Relaxed structures from a DFT study of gaseous Cu(O2CH)2; name: bis(formato)copper

They can include metastable forms and fragments. An ion may have rearranged or come apart. Learned potentials proposed many of the starting structures.

The neutral form of Cu(O2CH)2 (2 C, 1 Cu, 2 H and 4 O atoms, doublet), relaxed in ωB97X-D3(BJ):
9
pbc="F F F"
Cu 0 0.001 0
O -0.131 -0.317 -1.958
C 0.981 0.27 -2.067
O 1.548 0.708 -1.027
H 1.448 0.398 -3.051
O -1.548 -0.708 1.027
C -0.981 -0.27 2.067
O 0.131 0.317 1.958
H -1.448 -0.399 3.051

The cation of Cu(O2CH)2 (2 C, 1 Cu, 2 H and 4 O atoms, charge +1, singlet), relaxed in ωB97X-D3(BJ):
9
pbc="F F F"
Cu -0.001 0.001 0
O -0.158 -0.324 -1.829
C 0.96 0.258 -2.012
O 1.47 0.679 -0.924
H 1.429 0.381 -2.99
O -1.47 -0.678 0.923
C -0.96 -0.258 2.012
O 0.157 0.325 1.829
H -1.427 -0.384 2.991

The anion of Cu(O2CH)2 (2 C, 1 Cu, 2 H and 4 O atoms, charge -1, singlet), relaxed in ωB97X-D3(BJ):
9
pbc="F F F"
Cu 0 0 0
O 0.298 -0.501 -1.788
C 0.408 0.401 -2.691
O 0.342 1.619 -2.567
H 0.585 -0.029 -3.704
O -0.341 -1.619 2.568
C -0.408 -0.401 2.691
O -0.298 0.501 1.788
H -0.586 0.029 3.703
